Relaxed structures: In0.75Ga0.25As0.5625P0.4375/InAs0.3125P0.6875 on InP(001)

Each layer is strained to the substrate's lattice, and an alloy is one quasirandom cell.

A superlattice of the two layers (As24Ga6In42P24), relaxed in r2SCAN:
96
Lattice="8.3226 0 0 0 8.3226 0 0 0 35.7091" pbc="T T T"
In 4.178 0.063 0.692
Ga 4.16 4.088 0.699
In 8.321 0.036 0.813
In 0.024 4.125 0.805
P 6.203 0.017 2.203
As 2.231 4.037 2.246
As 6.113 4.14 2.165
As 2.14 0.111 2.322
In 6.147 2.04 3.717
In 2.165 6.218 3.716
In 6.154 6.28 3.665
Ga 2.204 2.088 3.775
As 0.091 2.077 5.043
As 8.305 6.253 5.124
P 4.094 2.064 5.264
As 4.177 6.255 5.366
Ga 4.187 4.087 6.601
In 8.278 4.136 6.612
In 0.016 0.031 6.661
Ga 4.147 0.072 6.655
P 2.201 0.032 8.025
P 6.122 0.038 8.001
As 2.177 4.139 8.003
P 6.124 4.121 7.979
In 6.158 6.229 9.43
In 6.177 2.093 9.516
In 2.148 6.28 9.483
In 2.136 2.053 9.566
P 8.305 2.057 10.911
As 8.309 6.264 10.935
P 4.172 2.154 11.09
As 4.16 6.157 11.125
In 0.028 4.097 12.41
In 4.194 0.054 12.536
In 8.291 0.064 12.48
Ga 4.147 4.087 12.466
As 6.161 4.135 13.848
As 2.171 4.041 13.948
P 6.256 0.02 13.989
As 2.069 0.111 14.052
In 2.087 6.212 15.436
In 6.233 6.238 15.393
Ga 2.141 2.099 15.488
In 6.194 2.082 15.456
As 0.092 2.117 16.867
P 4.072 2.094 16.886
As 4.175 6.23 16.974
As 8.307 6.209 16.97
In 8.305 0.036 18.443
In 4.168 0.064 18.423
In 0.009 4.125 18.533
In 4.146 4.098 18.471
P 6.227 0.042 19.914
As 2.086 0.019 19.983
P 2.099 4.137 19.988
P 6.219 4.12 19.957
In 6.226 6.258 21.359
In 2.124 2.119 21.53
In 6.202 2.065 21.463
In 2.092 6.198 21.464
P 4.184 2.074 23.013
As 8.303 2.074 23.006
As 4.192 6.25 22.993
As 8.289 6.25 22.967
In 4.167 0.037 24.538
In 4.215 4.126 24.506
In 8.268 4.172 24.535
In 8.32 8.314 24.568
P 2.088 0.005 26.022
P 6.236 0.005 26.028
As 2.086 4.161 26.025
P 6.236 4.158 26.038
In 2.078 2.039 27.547
In 6.246 2.081 27.502
In 6.24 6.243 27.494
In 2.084 6.288 27.539
P 4.179 2.08 28.984
P 8.306 2.071 28.996
P 4.178 6.246 28.977
P 8.308 6.255 28.99
In 4.166 4.169 30.445
In 4.219 8.319 30.438
In 8.268 0.003 30.481
In 8.322 4.162 30.452
P 2.086 4.16 31.911
P 6.24 4.171 31.92
As 2.104 0.006 31.956
P 6.22 8.319 31.994
In 6.191 2.115 33.417
In 2.094 6.186 33.437
In 6.23 6.213 33.441
In 2.14 2.142 33.453
As 8.317 2.082 34.92
P 4.176 2.189 34.977
As 4.152 6.132 35.034
As 0.011 6.24 34.994
